Relaxed surfaces of TiTa6V12WS38 (P3)

Miller indices refer to the conventional cell with roughly a = 14.8 Å, c = 5.9 Å. A slab's termination, or an adsorbate's site, needn't be the most stable one. Unless it was free, the lattice is the bulk crystal's, which may come from another functional.

A (0001) slab with S added as an adsorbate (S77Ta12Ti2V24W2, net moment 3.7 μB), relaxed in RPBE with the first 77 atoms held:
117
Lattice="14.7412 0 0 7.3706 12.7663 0 0 0 26.0151" pbc="T T F"
S 15.508 1.769 6.323
S 6.588 2.473 6.346
S 9.305 4.469 6.346
S 6.218 5.824 6.346
S 14.741 8.511 6.294
S 8.519 11.218 6.323
S 20.197 12.546 6.323
S 3.782 0.441 6.368
S 9.766 1.21 6.373
S 12.468 3.055 6.368
S 3.536 3.703 6.373
S 15.046 5.109 6.394
S 12.06 6.501 6.377
S 17.823 7.194 6.377
S 8.81 7.853 6.373
S 5.861 9.27 6.368
S 11.643 9.948 6.394
S 17.535 10.475 6.394
S 14.341 11.838 6.377
Ta 17.037 5.231 7.68
Ta 10.753 8.163 7.68
Ta 16.434 12.139 7.68
Ti 0 0 7.838
V 11.826 1.245 7.84
V 2.536 1.902 7.84
V 8.397 2.8 7.771
V 14.383 3.151 7.829
V 5.597 4.094 7.771
V 8.118 5.872 7.771
V 14.004 6.892 7.827
V 16.512 8.682 7.827
V 7.75 9.619 7.84
V 13.708 9.959 7.827
V 19.562 10.88 7.829
V 10.279 11.501 7.829
Ta 5.672 0.628 7.91
Ta 11.362 4.598 7.91
Ta 5.078 7.541 7.91
S 7.765 0.931 9.218
S 4.582 2.295 9.203
S 10.463 2.821 9.203
S 16.254 3.503 9.249
S 13.301 4.919 9.224
S 4.294 5.576 9.218
S 10.052 6.26 9.218
S 7.067 7.651 9.203
S 18.571 9.06 9.224
S 9.648 9.704 9.249
S 12.351 11.553 9.224
S 18.322 12.325 9.249
S 7.371 4.255 9.304
S 15.894 6.944 9.251
S 12.808 8.296 9.251
S 15.522 10.292 9.251
S 1.892 0.219 9.413
S 13.606 1.529 9.413
S 6.614 11.019 9.413
W 0 0 10.976
S 15.498 1.747 12.539
S 8.506 11.238 12.539
S 20.22 12.548 12.539
S 14.741 8.511 12.647
S 3.79 0.441 12.703
S 9.761 1.213 12.727
S 6.59 2.474 12.701
S 12.464 3.062 12.703
S 3.54 3.707 12.727
S 9.304 4.47 12.701
S 15.045 5.115 12.748
S 6.218 5.822 12.701
S 12.059 6.507 12.733
S 17.818 7.19 12.733
S 8.81 7.847 12.727
S 5.857 9.263 12.703
S 11.649 9.946 12.748
S 17.53 10.472 12.748
S 14.346 11.835 12.733
Ti 0 -0.001 14.034
V 11.694 1.294 14.108
V 2.643 1.992 14.109
V 8.406 2.795 14.138
V 14.376 3.289 14.114
V 5.588 4.089 14.138
Ta 17.046 5.287 14.081
V 8.118 5.882 14.138
Ta 10.796 8.126 14.082
V 7.773 9.481 14.109
V 19.445 10.805 14.114
V 10.403 11.437 14.114
Ta 16.381 12.119 14.083
Ta 5.689 0.679 14.234
Ta 11.309 4.588 14.234
V 14.001 6.889 14.18
Ta 5.114 7.5 14.234
V 16.517 8.681 14.18
V 13.706 9.964 14.18
S 7.76 0.928 15.596
S 4.59 2.298 15.587
S 10.456 2.825 15.587
S 16.265 3.519 15.587
S 13.281 4.931 15.564
S 4.295 5.582 15.596
S 10.057 6.256 15.596
S 15.895 6.945 15.626
S 7.066 7.642 15.587
S 12.808 8.295 15.626
S 18.572 9.036 15.564
S 9.656 9.687 15.587
S 15.52 10.293 15.626
S 12.372 11.566 15.564
S 18.303 12.327 15.587
S 1.963 0.224 15.748
S 13.565 1.588 15.747
S 7.371 4.255 15.666
S 6.583 10.955 15.747
W 0.001 0 16.909
S 0 -0.001 19.063
